Relaxed structures: amorphous SiO2/HfO2 with an oxide layer of 50% Eu and 50% Ga

Each slab has the added oxide between SiO2 below and HfO2 above. Learned potentials melted, quenched and relaxed it. DFT then relaxed only its middle, for up to 12 steps.

A slab (Eu4Ga4Hf24O108Si24), relaxed in r2SCAN:
164
Lattice="10.5 0 0 0 10.5 0 0 0 29" pbc="T T F"
O 7.549 8.555 5.221
O 9.002 6.321 5.402
O 10.416 8.448 5.358
O 5.518 10.246 5.565
O 6.22 2.295 5.752
Si 8.935 7.883 5.762
O 3.552 1.296 5.862
O 8.865 1.651 5.946
O 2.024 6.709 6.015
O 2.268 9.375 5.974
O 0.997 1.225 6.091
Si 5.123 1.172 6.243
O 8.237 4.099 6.212
O 0.493 4.634 6.161
Si 1.264 8.144 6.261
Si 6.49 9.203 6.3
Si 9.44 5.14 6.43
Si 2.34 0.419 6.497
Si 7.66 2.62 6.464
Si 10.136 1.412 6.916
Si 1.809 5.321 6.881
O 3.163 4.462 7.183
O 5.609 8.139 7.155
O 7.305 10.165 7.348
O 8.773 8.165 7.37
O 9.89 0.076 7.794
O 0.75 8.021 7.81
O 5.156 1.197 7.88
O 10.246 2.674 7.944
O 9.471 5.821 7.908
O 2.434 0.303 8.106
O 7.465 2.416 8.069
Si 8.641 9.618 8.072
O 1.423 5.681 8.434
O 5.323 3.706 8.581
Si 4.047 4.688 8.575
O 4.529 6.225 8.587
Si 0.167 6.698 8.607
Si 5.025 7.752 8.631
Si 6.013 2.256 8.777
O 3.753 8.69 9.048
Si 2.741 9.905 9.412
Si 10.367 2.535 9.557
O 6.267 7.846 9.682
O 8.502 9.358 9.659
O 3.301 4.617 10.023
O 1.375 2.147 10.086
O 10.284 7.103 10.09
O 9.349 1.412 10.155
O 1.412 9.42 10.176
O 6.041 1.83 10.324
O 9.926 3.933 10.265
O 3.462 0.512 10.419
Si 7.331 8.676 10.569
Si 2.486 1.623 11.16
O 6.412 9.861 11.235
Hf 0.076 8.592 11.359
Si 2.946 4.455 11.594
Si 6.268 0.936 11.655
Si 9.24 1.206 11.774
O 3.321 2.868 11.8
Si 10.349 3.997 11.83
O 8.064 7.986 11.814
O 1.361 4.518 11.898
O 9.831 10.3 12.25
O 7.701 1.413 12.261
O 1.984 0.731 12.427
O 10.179 2.421 12.385
O 1.331 7.86 12.582
O 3.589 5.532 12.669
O 5.122 0.874 12.806
O 9.476 4.93 12.789
O 4.17 8.518 12.752
Ga 3.534 10.25 12.926
Ga 2.902 7.202 13.212
Eu 6.398 8.369 13.456
Si 9.916 4.936 14.385
Eu 0.796 1.082 14.553
O 0.554 6.042 14.608
O 3.223 0.204 14.659
O 6.146 2.739 14.88
O 10.263 3.43 14.88
O 5.921 7.031 15.04
O 6.17 9.924 15.033
O 8.491 5.312 15.122
O 2.66 7.671 15.134
O 0.195 9.278 15.089
Hf 4.974 1.137 15.186
O 9.079 0.938 15.295
O 3.425 2.761 15.398
Eu 4.936 4.543 15.528
Ga 0.706 7.597 15.532
Eu 8.243 2.915 15.934
O 8.147 8.231 15.953
Ga 9.157 9.776 16.013
Si 3.281 8.296 16.545
Hf 6.184 8.428 16.607
O 1.361 0.953 16.705
O 4.319 9.547 16.849
Hf 8.374 6.206 16.91
O 6.632 4.332 16.954
O 4.369 7.16 17.02
O 10.317 6.956 17.147
O 4.993 1.539 17.209
Hf 2.803 2.412 17.267
O 1.941 8.576 17.406
O 9.104 4.523 17.608
O 4.135 3.968 17.686
O 1.247 3.413 17.826
O 9.565 10.111 17.844
O 6.812 6.996 17.905
O 6.852 10.034 18.04
O 8.25 2.22 18.317
Hf 1.095 10.44 18.428
Hf 5.82 3.386 18.486
O 2.934 0.819 18.731
Hf 4.817 0.055 18.779
Hf 1.031 6.934 18.835
Hf 10.135 3.46 18.895
O 2.842 6.367 18.86
Hf 4.751 6.723 19.008
Hf 8.282 0.43 19.095
O 5.14 8.646 19.436
O 0.126 1.451 19.453
O 5.749 5.072 19.544
O 0.646 8.74 19.549
O 5.924 1.567 19.556
O 0.291 5.232 19.563
O 4.275 3.402 21.137
O 9.527 3.406 21.127
O 4.277 6.899 21.137
O 9.528 6.898 21.127
O 4.28 10.399 21.135
O 9.531 10.398 21.127
O 1.555 3.394 21.329
O 6.802 3.398 21.332
O 1.555 6.894 21.331
O 6.804 6.897 21.333
O 1.558 10.394 21.326
O 6.805 10.397 21.328
Hf 0.445 1.643 21.611
Hf 5.692 1.646 21.621
Hf 0.442 5.144 21.614
Hf 5.69 5.148 21.622
Hf 0.445 8.643 21.612
Hf 5.693 8.647 21.62
Hf 3.026 3.393 22.721
Hf 8.28 3.397 22.715
Hf 3.027 6.893 22.721
Hf 8.281 6.895 22.716
Hf 3.027 10.393 22.718
Hf 8.281 10.395 22.713
O 1.881 1.642 23.142
O 4.323 1.647 23.092
O 7.136 1.646 23.142
O 9.575 1.649 23.081
O 1.88 5.142 23.144
O 4.321 5.148 23.095
O 7.133 5.147 23.145
O 9.574 5.149 23.088
O 1.881 8.645 23.143
O 4.323 8.646 23.092
O 7.135 8.648 23.143
O 9.575 8.646 23.083

A slab (Eu4Ga4Hf24O108Si24), relaxed in r2SCAN:
164
Lattice="10.5 0 0 0 10.5 0 0 0 29" pbc="T T F"
O 5.884 4.93 5.344
O 6.747 2.186 5.43
O 7.482 9.965 5.496
O 4.007 6.961 5.628
O 6.456 7.503 5.642
O 4.28 2.982 5.793
O 2.08 8.963 5.836
O 2.395 1.121 5.912
Si 5.82 3.424 6
O 1.711 3.65 5.996
O 1.597 6.34 5.965
Si 5.43 6.338 6.071
Si 7.099 0.85 6.296
Si 2.645 7.499 6.318
Si 7.484 8.54 6.308
Si 2.865 2.581 6.433
O 9.919 5.189 6.415
O 8.898 7.745 6.354
Si 1.023 4.974 6.607
Si 1.762 10.338 6.667
O 0.201 0.15 6.996
O 5.765 0.5 7.196
Si 9.241 6.435 7.245
O 8.332 1.097 7.316
O 6.34 3.605 7.54
O 5.428 6.012 7.686
O 7.943 5.783 7.936
O 2.886 7.628 7.922
O 7.07 8.876 7.856
O 3.097 2.569 8.032
Si 9.657 0.679 8.126
O 2.472 10.2 8.11
O 1.308 4.886 8.209
Si 6.574 5.019 8.323
O 10.321 6.966 8.366
Si 6.027 9.979 8.446
Si 3.154 8.936 8.844
O 10.076 2.051 8.921
O 4.735 9.194 8.974
Si 0.581 5.811 9.307
O 9.528 10.068 9.289
Si 3.014 2.45 9.626
O 6.354 0.336 9.777
O 10.09 4.665 9.892
O 6.356 4.956 9.909
O 3.723 1.064 10.132
Si 10.446 3.076 10.095
O 1.554 2.757 10.318
O 3.959 3.58 10.324
O 2.557 8.922 10.315
O 1.64 6.233 10.45
Si 9.388 9.562 10.84
Si 5.146 0.595 10.851
O 4.282 6.397 10.92
O 7.988 8.941 11.145
Si 5.75 5.695 11.238
O 0.16 8.553 11.203
O 9.613 2.85 11.448
O 5.678 1.936 11.626
Si 2.808 6.306 11.585
Si 1.676 8.896 11.648
Si 4.615 3.125 11.737
O 9.691 0.274 11.902
O 6.735 6.63 11.988
O 4.854 9.998 11.989
O 5.381 4.435 12.304
O 2.426 7.677 12.479
O 1.664 10.239 12.607
O 3.436 2.539 12.741
O 2.819 5.157 12.71
Eu 6.621 8.652 12.79
Si 9.738 3.194 13.013
Si 0.171 0.303 13.19
Ga 1.926 3.541 13.191
O 0.283 4.402 13.388
O 0.295 1.931 13.515
O 8.346 3.52 13.681
Eu 4.087 0.489 14.064
O 4.869 7.348 14.236
O 6.296 10.464 14.315
O 10.217 9.946 14.44
Eu 4.504 4.567 14.553
Ga 3.026 7.551 14.724
O 7.706 7.972 14.74
O 5.268 2.538 14.833
O 1.159 6.996 14.9
O 2.298 3.709 14.991
O 3.035 9.305 15.218
Ga 8.083 4.29 15.344
O 6.498 5.262 15.402
Hf 1.091 5.16 15.616
Eu 9.767 8.117 15.563
Hf 6.446 1.279 15.748
Hf 6.237 7.216 15.778
O 3.332 6.013 15.896
O 9.499 5.402 16.002
O 8.092 2.577 16.097
O 4.696 0.504 16.372
O 5.057 8.128 17.162
Hf 3.501 9.656 17.245
O 1.636 5.046 17.53
O 7.383 7.338 17.518
O 2.093 0.486 17.573
O 6.982 0.959 17.717
O 10.023 7.69 17.735
Ga 3.188 6.229 17.814
O 2.386 7.904 17.842
O 7.282 4.357 17.903
Hf 8.41 2.442 18.114
O 9.745 3.971 18.342
Hf 8.685 5.923 18.257
O 9.822 1.148 18.498
O 4.751 5.874 18.712
O 4.86 2.622 19.024
Hf 6.07 7.973 19.038
O 4.6 9.763 19.036
Hf 1.093 0.887 19.169
Hf 0.868 7.726 19.232
Hf 5.79 0.842 19.316
Hf 5.864 4.284 19.297
Hf 0.864 4.468 19.341
O 1.776 2.695 19.738
O 10.07 6.095 19.666
O 7.077 9.539 19.739
O 7.303 2.561 19.817
O 2.099 6.117 19.765
O 7.214 6.186 19.759
O 1.555 9.541 19.812
O 0.73 0.866 21.398
O 5.981 0.863 21.4
O 0.726 4.353 21.408
O 5.977 4.353 21.402
O 0.728 7.852 21.398
O 5.979 7.853 21.395
O 3.254 0.856 21.589
O 8.504 0.859 21.596
O 3.251 4.352 21.602
O 8.502 4.356 21.605
O 3.25 7.85 21.586
O 8.501 7.857 21.593
Hf 2.134 2.603 21.888
Hf 7.386 2.607 21.89
Hf 2.134 6.1 21.887
Hf 7.386 6.106 21.884
Hf 2.139 9.604 21.875
Hf 7.389 9.608 21.883
Hf 4.72 0.853 22.979
Hf 9.974 0.857 22.983
Hf 4.722 4.351 22.985
Hf 9.97 4.355 22.991
Hf 4.719 7.85 22.974
Hf 9.97 7.856 22.98
O 0.762 9.608 23.342
O 6.01 9.604 23.347
O 0.762 2.603 23.362
O 3.571 2.599 23.414
O 6.01 2.605 23.359
O 8.822 2.606 23.419
O 0.761 6.108 23.359
O 3.572 6.106 23.411
O 6.01 6.104 23.351
O 8.82 6.111 23.413
O 3.571 9.601 23.4
O 8.823 9.607 23.411

A slab (Eu4Ga4Hf24O108Si24), relaxed in r2SCAN:
164
Lattice="10.5 0 0 0 10.5 0 0 0 29" pbc="T T F"
O 0.84 8.941 5.181
O 9.098 7.178 5.423
O 3.725 9.862 5.444
O 5.346 7.885 5.5
O 6.382 10.398 5.635
O 1.665 0.791 5.748
O 8.989 4.465 5.686
O 8.192 1.866 5.841
O 2.261 3.598 5.912
O 4.191 5.452 5.876
O 6.791 5.821 5.901
Si 2.143 9.735 5.885
Si 9.937 8.491 5.96
O 8.937 9.77 6.05
Si 5.168 9.394 6.068
Si 8.383 5.905 6.17
Si 7.77 0.373 6.349
Si 5.375 6.476 6.299
Si 1.586 2.216 6.51
Si 9.028 3.075 6.537
O 0.037 2.566 6.716
Si 2.922 4.879 6.704
O 1.899 6.135 6.943
O 2.336 8.826 7.246
O 10.449 7.977 7.415
Si 1.474 7.513 7.723
O 5.347 9.317 7.696
O 8.534 5.994 7.795
O 7.542 0.557 7.944
O 2.355 1.893 7.896
O 5.153 6.781 7.896
O 8.458 3.424 8.035
O 3.437 4.273 8.135
Si 5.214 8.133 8.811
Si 8.52 4.809 8.906
Si 2.932 2.97 8.95
O 1.727 7.259 9.302
Si 7.992 0.6 9.501
O 6.639 7.767 9.52
O 9.618 0.515 9.615
O 4.093 2.258 9.837
O 7.244 4.812 9.909
O 9.763 5.231 9.867
O 1.87 3.69 9.963
O 4.184 8.376 10.004
O 7.362 1.861 10.31
O 8.966 7.825 10.538
O 7.417 9.945 10.479
O 1.35 1.375 10.717
O 0.916 9.334 10.656
Si 0.192 0.264 10.815
Si 1.563 7.88 10.773
Si 7.451 8.365 10.751
Si 9.563 6.396 10.982
Si 1.519 2.874 11.311
Si 4.144 1.81 11.398
Si 7.272 4.897 11.524
O 0.532 6.776 11.511
O 4.064 0.298 11.755
Si 7.094 2.111 11.896
O 5.487 2.452 12.115
O 5.908 5.502 12.103
O 8.479 5.872 12.064
O 2.517 7.784 12.113
O 2.982 2.757 12.151
O 0.337 3.464 12.165
O 7.763 3.532 12.206
O 6.761 8.086 12.212
Eu 4.536 8.777 12.2
O 10.051 0.469 12.259
O 7.681 1.058 12.95
Eu 4.283 4.48 13.402
Ga 1.501 6.732 13.371
O 2.142 5.013 13.473
Si 9.222 0.951 13.575
Ga 6.525 6.662 13.664
O 10.335 6.151 13.992
O 4.63 6.88 13.951
Hf 0.28 4.106 14.058
O 9.636 2.354 14.292
O 6.442 4.928 14.601
O 4.244 9.406 14.583
O 9.478 10.325 14.66
O 7.595 7.416 14.996
O 1.978 7.363 15.073
O 1.417 3.145 15.404
Ga 9.084 6.386 15.386
O 6.488 0.181 15.51
O 4.16 3.849 15.561
O 9.346 4.573 15.677
Hf 3.849 7.702 15.654
Si 5.004 10.245 15.778
O 3.971 0.918 16.218
Eu 8.238 9.556 16.179
Hf 5.877 4.526 16.385
Hf 2.962 2.555 16.537
O 9.821 7.622 16.607
Eu 9.992 2.68 16.67
Ga 1.059 7.129 16.734
O 4.809 6.306 16.783
O 5.076 8.932 16.864
O 6.346 2.786 17.263
O 1.177 5.434 17.524
O 2.442 8.152 17.466
O 8.859 0.979 17.556
O 1.438 1.836 17.73
O 6.986 5.572 17.81
Hf 5.878 7.408 18.181
O 7.553 8.541 18.153
O 3.8 2.955 18.386
Hf 5.582 1.952 18.861
O 9.45 3.681 18.947
O 4.148 0.564 19.206
Hf 0.696 5.137 19.34
Hf 2.472 1.615 19.448
Hf 7.915 4.932 19.437
O 4.479 7.758 19.446
Hf 2.731 8.555 19.437
Hf 8.723 1.149 19.495
O 9.5 6.318 19.453
O 6.892 0.528 19.659
Hf 8.696 8.155 19.663
O 9.526 9.938 19.761
O 1.548 6.956 19.945
O 1.488 3.403 20.024
O 6.703 3.357 19.962
O 7.004 6.862 19.995
O 1.706 10.299 19.966
O 2.837 1.627 21.609
O 8.086 1.638 21.6
O 2.839 5.133 21.607
O 8.089 5.124 21.6
O 2.835 8.629 21.608
O 8.083 8.626 21.599
O 0.311 1.631 21.794
O 5.559 1.631 21.795
O 0.314 5.132 21.799
O 5.562 5.13 21.793
O 0.309 8.631 21.794
O 5.558 8.631 21.796
Hf 1.431 3.38 22.091
Hf 6.682 3.38 22.086
Hf 1.431 6.882 22.092
Hf 6.678 6.881 22.082
Hf 1.429 10.38 22.09
Hf 6.675 10.381 22.083
Hf 4.097 1.629 23.19
Hf 9.344 1.63 23.184
Hf 4.099 5.129 23.188
Hf 9.344 5.128 23.186
Hf 4.093 8.629 23.191
Hf 9.342 8.629 23.183
O 8.052 10.382 23.548
O 2.808 3.382 23.561
O 5.249 3.379 23.613
O 8.055 3.382 23.561
O 10.496 3.378 23.614
O 2.805 6.882 23.564
O 5.248 6.879 23.612
O 8.053 6.878 23.552
O 10.494 6.881 23.616
O 2.803 10.379 23.562
O 5.245 10.38 23.615
O 10.492 10.38 23.612

A slab (Eu4Ga4Hf24O108Si24), relaxed in r2SCAN:
164
Lattice="10.5 0 0 0 10.5 0 0 0 29" pbc="T T F"
O 9.739 0.756 5.312
O 1.187 9.284 5.442
O 9.006 8.667 5.64
O 8.738 3.546 5.739
O 8.251 6.157 5.723
Si 10.173 9.781 5.898
O 3.973 8.956 6.041
O 2.245 6.961 6.099
O 6.047 0.08 6.157
Si 9.345 2.083 6.223
O 5.645 2.652 6.248
O 3.972 4.904 6.248
O 6.487 8.022 6.31
Si 2.411 8.58 6.313
Si 8.047 7.609 6.437
Si 8.325 4.835 6.66
Si 5.438 9.182 6.716
O 3.032 2.526 6.766
O 0.265 2.458 6.889
Si 4.377 3.445 6.88
Si 6.451 1.424 6.96
Si 2.793 5.747 7.027
O 8.058 1.578 7.083
Si 1.647 2.975 7.521
O 1.712 4.614 7.499
O 6.914 4.845 7.507
O 10.213 9.863 7.519
O 9.506 5.06 7.773
O 2.159 9.079 7.849
O 8.411 7.379 8.046
O 3.34 6.514 8.339
O 4.755 3.789 8.44
O 0.404 7.352 8.442
O 5.422 9.258 8.359
O 5.941 1.275 8.493
Si 0.667 8.96 8.463
Si 9.608 6.411 8.671
Si 6.05 4.673 8.888
O 1.731 2.239 8.95
Si 5.943 10.406 9.412
O 5.633 6.121 9.49
O 9.656 2.819 9.761
Si 4.066 6.491 9.765
O 7.048 3.824 9.879
O 0.305 9.407 9.945
O 7.397 10.059 10.02
Si 0.741 2.522 10.216
O 9.38 6.275 10.263
O 3.687 7.878 10.555
O 4.907 0.093 10.69
Si 8.322 3.184 10.659
O 3.631 5.325 10.821
O 0.786 1.158 11.132
O 1.2 3.675 11.186
Si 0.523 10.095 11.36
O 8.07 1.948 11.636
Ga 7.989 0.13 11.653
O 8.735 4.323 11.793
Si 9.24 5.89 11.823
Si 3.062 8.275 11.998
O 1.819 9.29 11.961
Si 5.072 0.064 12.31
O 9.707 10.03 12.342
Si 3.833 5.494 12.412
O 0.074 5.793 12.717
O 8.217 6.774 12.707
O 2.77 6.817 12.784
O 4.297 9.074 12.834
O 6.571 10.356 12.789
O 4.325 1.383 12.916
O 5.223 6.146 12.896
Eu 0.102 3.476 13.076
O 3.598 4.054 13.104
Si 3.412 2.505 13.65
O 1.857 2.099 13.715
Ga 5.373 7.624 13.964
Si 8.277 7.159 14.32
Eu 1.042 6.628 14.614
O 6.98 8.057 14.564
O 1.663 8.793 14.619
O 9.643 7.961 14.673
O 10.032 2.07 14.797
O 1.029 4.342 14.944
Eu 10.249 10.135 14.873
O 3.648 2.638 15.285
O 8.34 5.87 15.336
O 4.263 7.409 15.406
O 4.475 10.465 15.572
Hf 1.501 2.655 15.835
Hf 3.159 9.065 15.819
O 1.505 0.493 16.061
O 8.328 0.454 16.181
Ga 8.936 2.185 16.273
O 2.091 6.48 16.634
Hf 4.691 1.52 16.776
Eu 4.296 5.461 16.968
O 7.86 3.41 17.096
O 5.306 3.381 17.234
Hf 8.235 5.445 17.282
O 0.061 2.141 17.358
O 2.399 3.955 17.466
O 6.522 8.913 17.682
O 2.635 9.267 17.699
O 10.073 4.68 17.781
O 9.977 9.7 17.816
O 6.396 5.936 17.895
O 3.132 1.44 17.974
Ga 1.221 5.466 17.978
Hf 1.201 0.3 18.115
Hf 7.804 10.41 18.055
O 6.102 1.13 18.174
O 8.745 6.994 18.403
O 4.233 6.769 18.749
Hf 6.552 3.015 18.912
O 8.409 1.641 19.041
O 1.122 6.963 19.116
Hf 6.148 7.732 19.108
Hf 9.901 3.037 19.183
Hf 2.776 2.965 19.284
Hf 2.894 8.097 19.3
Hf 9.966 8.216 19.257
O 1.108 1.711 19.54
O 8.133 4.162 19.649
O 4.662 3.744 19.681
O 1.212 4.231 19.729
O 8.158 9.238 19.735
O 4.67 9.067 19.751
O 1.206 9.444 19.751
O 2.917 2.873 21.35
O 9.892 2.872 21.347
O 2.927 8.124 21.343
O 6.417 8.121 21.348
O 9.907 8.123 21.345
O 6.405 2.87 21.353
O 2.912 0.152 21.536
O 6.411 0.152 21.545
O 9.908 0.15 21.538
O 2.915 5.399 21.546
O 9.909 5.398 21.545
O 6.411 5.401 21.551
Hf 1.16 4.292 21.83
Hf 4.662 4.286 21.839
Hf 8.157 4.285 21.836
Hf 1.161 9.541 21.823
Hf 4.663 9.537 21.826
Hf 8.159 9.536 21.829
Hf 2.909 1.622 22.931
Hf 6.407 1.623 22.938
Hf 9.904 1.623 22.93
Hf 2.918 6.877 22.93
Hf 6.415 6.877 22.938
Hf 9.913 6.875 22.931
O 1.158 0.482 23.348
O 1.151 2.922 23.297
O 4.657 2.92 23.316
O 8.15 2.92 23.314
O 1.168 8.175 23.294
O 4.668 8.173 23.306
O 8.164 8.172 23.308
O 4.654 0.477 23.354
O 8.159 0.477 23.356
O 1.164 5.735 23.354
O 4.662 5.731 23.362
O 8.166 5.73 23.36

A slab (Eu4Ga4Hf24O108Si24), relaxed in r2SCAN:
164
Lattice="10.5 0 0 0 10.5 0 0 0 28" pbc="T T F"
O 8.508 2.124 5.148
O 0.157 7.94 5.116
O 2.84 7.321 5.198
O 8 7.351 5.159
O 0.565 1.267 5.303
O 2.162 9.77 5.312
O 5.884 2.443 5.388
O 5.411 6.386 5.363
O 3.276 1.653 5.519
O 7.429 4.682 5.516
O 9.048 9.944 5.514
Si 1.643 8.293 5.696
Si 9.534 1 5.781
Si 7.337 3.072 5.822
Si 6.974 6.236 5.835
Si 9.2 8.319 5.765
Si 1.981 0.748 5.928
Si 3.934 6.487 6.058
Si 4.66 1.943 6.338
O 3.195 5.057 6.283
O 4.979 0.571 7.153
O 1.437 8.235 7.292
O 9.583 1.3 7.385
O 7.467 2.858 7.43
O 4.41 3.12 7.427
O 7.012 6.582 7.436
O 9.196 7.953 7.368
O 4.149 7.168 7.499
O 1.915 0.639 7.573
Si 3.121 4.091 7.571
O 1.792 3.168 7.703
O 7.395 0.229 8
Si 8.22 1.629 8.188
Si 5.835 0.018 8.406
Si 8.152 7.243 8.396
Si 1.863 1.843 8.665
O 5.419 9.025 8.793
O 3.236 4.968 8.913
Si 4.459 7.747 8.926
Si 1.481 8.108 8.902
O 8.984 5.954 8.998
O 0.898 6.734 9.484
O 0.68 9.342 9.512
O 5.551 1.069 9.631
O 3.179 2.012 9.563
O 3.021 8.246 9.572
O 0.704 1.504 9.725
O 8.47 1.966 9.735
O 7.659 8.001 9.755
O 4.999 6.574 9.89
O 5.147 3.746 10.163
Si 4.252 5.117 10.173
Si 10.114 6.002 10.179
Si 4.604 2.196 10.315
Si 0.713 0.072 10.537
O 0.023 4.582 10.772
O 9.749 0.044 11.215
Si 8.679 1.269 11.178
Si 7.889 7.442 11.31
O 9.426 6.921 11.354
O 2.034 0.03 11.464
O 3.468 5.352 11.552
O 7.271 0.686 11.666
O 6.848 6.321 11.786
O 4.314 2.035 11.901
Eu 3.398 8.421 12.151
O 5.245 9.574 12.194
O 9.219 2.281 12.315
Ga 0.035 3.59 12.256
O 7.743 8.651 12.426
O 1.809 3.038 12.631
O 1.381 7.722 12.616
Si 6.719 9.981 12.588
Ga 2.791 1.363 12.664
Ga 3.393 4.208 13.003
Ga 6.029 6.06 13.381
O 5.216 4.423 13.521
O 4.511 7.123 13.776
O 2.801 0 13.92
O 10.081 4.057 14.005
Si 0.731 8.083 13.996
O 0.312 9.679 14.129
O 7.117 10.357 14.124
O 2.528 5.121 14.45
O 3.479 2.706 14.546
Eu 8.844 1.411 14.683
O 0.751 1.614 14.733
O 7.402 6.133 14.691
O 9.941 7.367 14.697
Si 1.461 0.143 14.854
O 7.295 3.21 14.876
Eu 7.975 8.414 15.051
Hf 5.251 3.319 15.239
Hf 1.395 3.568 15.157
O 1.836 7.748 15.214
Hf 8.673 4.662 15.361
Hf 3.587 6.606 15.536
O 0.152 5.186 16.125
O 8.828 10.191 16.221
O 4.816 5.012 16.276
O 9.359 2.82 16.368
O 1.678 10.225 16.362
O 4.897 7.789 16.464
Hf 0.429 7.014 16.675
O 1.931 3.393 16.995
O 8.918 7.697 17.123
O 5.564 2.724 17.159
O 2.322 6.325 17.259
O 8.269 4.945 17.423
O 5.947 10.165 17.671
Hf 8.832 3.074 18.219
Hf 5.421 4.616 18.239
Hf 5.402 8.335 18.23
Hf 8.778 9.876 18.172
O 8.082 1.232 18.442
Hf 1.704 4.752 18.396
Eu 2.224 10.48 18.406
O 6.331 6.395 18.453
Hf 5.694 1.337 18.64
O 0.014 6.274 18.576
Hf 8.48 6.555 18.698
O 3.828 1.355 18.814
O 0.062 9.343 18.833
O 0.098 3.524 19.011
O 3.624 4.251 18.967
O 7.425 8.557 19.019
O 3.646 8.801 18.995
O 6.934 3.477 19.067
O 1.878 5.007 20.616
O 5.375 5.014 20.613
O 8.876 5.008 20.611
O 1.879 10.256 20.615
O 5.376 10.263 20.611
O 8.873 10.259 20.612
O 1.875 2.478 20.807
O 5.375 2.486 20.805
O 8.877 2.481 20.807
O 1.875 7.728 20.809
O 5.376 7.736 20.812
O 8.876 7.731 20.802
Hf 0.127 3.595 21.097
Hf 3.625 3.599 21.097
Hf 7.126 3.6 21.094
Hf 0.126 8.845 21.094
Hf 3.624 8.848 21.099
Hf 7.126 8.85 21.095
Hf 1.875 1.009 22.199
Hf 5.375 1.013 22.195
Hf 8.874 1.01 22.197
Hf 1.875 6.259 22.2
Hf 5.375 6.262 22.2
Hf 8.875 6.261 22.194
O 0.125 2.157 22.626
O 3.625 2.159 22.623
O 7.124 2.16 22.62
O 0.125 4.965 22.568
O 3.627 4.967 22.572
O 7.126 4.967 22.568
O 0.123 7.408 22.623
O 3.623 7.408 22.627
O 7.128 7.41 22.622
O 0.124 10.215 22.566
O 3.627 10.217 22.572
O 7.126 10.218 22.57

A slab (Eu4Ga4Hf24O108Si24), relaxed in r2SCAN:
164
Lattice="10.5 0 0 0 10.5 0 0 0 29" pbc="T T F"
O 2.934 7.616 5.091
O 2.021 5.082 5.245
O 2.283 10.496 5.459
O 10.009 3.853 5.61
O 4.697 5.555 5.649
Si 3.159 6.142 5.775
O 1.854 2.555 5.865
O 7.084 4.106 5.866
Si 1.091 3.98 6.043
Si 2.674 8.983 5.973
O 6.705 0.15 6.224
Si 2.622 1.268 6.443
O 4.266 1.364 6.431
O 9.384 10.019 6.42
Si 8.585 3.684 6.456
Si 6.032 5.204 6.539
O 4.204 9.258 6.551
Si 5.177 0.056 6.83
O 8.49 2.088 6.8
O 6.965 6.523 6.793
O 1.292 8.655 6.805
Si 8.154 0.487 6.951
O 9.471 7.399 7.023
Si 10.236 8.835 7.216
O 2.877 6.383 7.362
O 1.141 4.42 7.609
O 8.774 4.814 7.637
Si 8.352 6.4 7.655
O 2.164 1.002 8.003
O 5.543 4.683 8.013
Si 2.068 5.465 8.426
O 5.476 10.496 8.393
O 8.065 0.122 8.529
O 10.206 9.215 8.796
O 3.224 4.575 9.232
O 8.096 6.778 9.184
O 1.013 6.226 9.326
O 5.372 2.655 9.443
Si 4.832 4.216 9.364
Si 2.056 0.956 9.615
Si 5.121 1.053 9.681
Si 9.074 10.051 9.662
O 0.997 2.114 9.991
O 3.563 1.134 10.077
O 1.606 10.111 10.437
O 5.414 5.118 10.568
Si 8.407 7.333 10.632
O 8.281 8.975 10.636
O 9.504 0.65 10.76
Si 0.94 6.567 10.883
O 5.752 0.498 11.09
O 2.102 7.646 11.102
Si 10.448 1.943 11.232
O 9.916 7.08 11.152
O 9.489 3.252 11.314
Si 2.201 9.169 11.63
O 7.247 6.869 11.65
O 1.219 5.294 11.842
Si 6.208 5.561 11.903
O 3.716 9.553 11.937
O 7.195 4.329 12.239
Si 4.777 0.19 12.439
O 0.798 1.603 12.542
Si 8.665 3.804 12.638
O 5.158 6.029 13.012
O 1.318 9.107 12.995
O 4.045 1.457 13.114
Eu 7.892 9.349 13.148
O 9.471 5.143 13.189
Si 0.583 5.202 13.333
O 5.725 10.012 13.545
O 8.722 2.644 13.697
O 1.095 6.536 14.143
Ga 1.3 2.066 14.217
Si 0.767 8.158 14.203
O 9.665 8.288 14.195
O 1.088 3.975 14.251
Ga 5.51 6.788 14.621
O 6.912 8.016 14.566
Ga 4.447 1.865 14.89
O 6.136 2.634 14.962
O 7.753 10.439 14.981
O 0.088 1.122 15.304
O 2.666 2.164 15.467
O 6.546 5.597 15.562
O 4.479 8.024 15.577
O 1.518 8.64 15.584
Eu 8.361 1.894 15.664
Hf 6.049 9.672 15.806
Eu 8.41 7.095 16.029
O 4.507 0.438 16.226
Ga 6.09 4.001 16.255
Eu 1.16 4.636 16.492
O 9.482 5.249 16.485
O 3.325 5.569 16.632
Hf 0.424 10.154 16.551
O 9.396 8.917 16.826
Hf 3.111 7.487 16.987
O 4.711 3.05 17.079
O 7.047 0.542 17.3
O 7.514 3.25 17.393
O 6.714 8.475 17.372
O 1.298 6.789 17.733
O 1.95 0.024 17.816
Hf 3.436 1.527 17.797
O 2.386 3.342 17.998
O 10.284 3.442 17.98
O 9.872 0.52 18.053
O 5.981 5.297 18.204
Hf 8.715 4.722 18.36
O 8.203 6.671 18.413
Hf 8.285 9.676 18.363
Hf 4.04 4.804 18.485
O 4.34 7.2 18.457
Hf 6.527 1.954 18.673
O 4.935 0.63 19.087
Hf 6.325 7.102 19.096
O 4.904 3.147 19.392
O 10.203 8.781 19.395
Hf 0.968 3.402 19.557
Hf 0.826 7.132 19.637
Hf 0.635 0.106 19.695
O 7.777 0.831 19.738
O 2.323 1.625 19.763
O 2.377 5.096 19.786
O 10.1 5.19 19.92
O 7.195 8.916 19.925
O 2.417 8.35 19.952
O 7.602 4.1 20.082
O 10.315 1.792 20.366
O 4.787 5.596 20.784
Hf 5.833 10.296 20.829
Hf 5.787 3.768 21.075
O 7.23 6.767 21.151
O 6.37 1.9 21.372
O 5.23 8.381 21.421
O 1.703 10.189 21.419
O 1.338 3.545 21.544
O 9.713 10.164 21.543
O 1.557 6.805 21.559
Hf 2.914 1.553 21.681
Hf 8.52 1.41 21.833
O 3.962 3.371 21.834
Hf 8.553 5.233 21.799
O 9.599 7.023 21.797
Hf 2.857 5.166 21.858
Hf 3.145 8.59 21.868
O 9.208 3.329 22.038
O 4.141 0.013 22.106
Hf 8.216 8.532 22.204
O 7.213 10.326 22.202
O 6.644 4.745 22.578
Hf 5.77 6.609 22.657
O 3.775 6.756 22.919
Hf 0.521 10.262 23.132
Hf 0.345 3.378 23.238
O 1.733 1.594 23.344
Hf 0.46 6.916 23.258
O 9.729 1.412 23.526
O 1.814 8.641 23.498
O 1.726 5.02 23.567
O 9.749 5.203 23.579
O 7.046 7.736 23.609
O 9.787 8.673 23.683
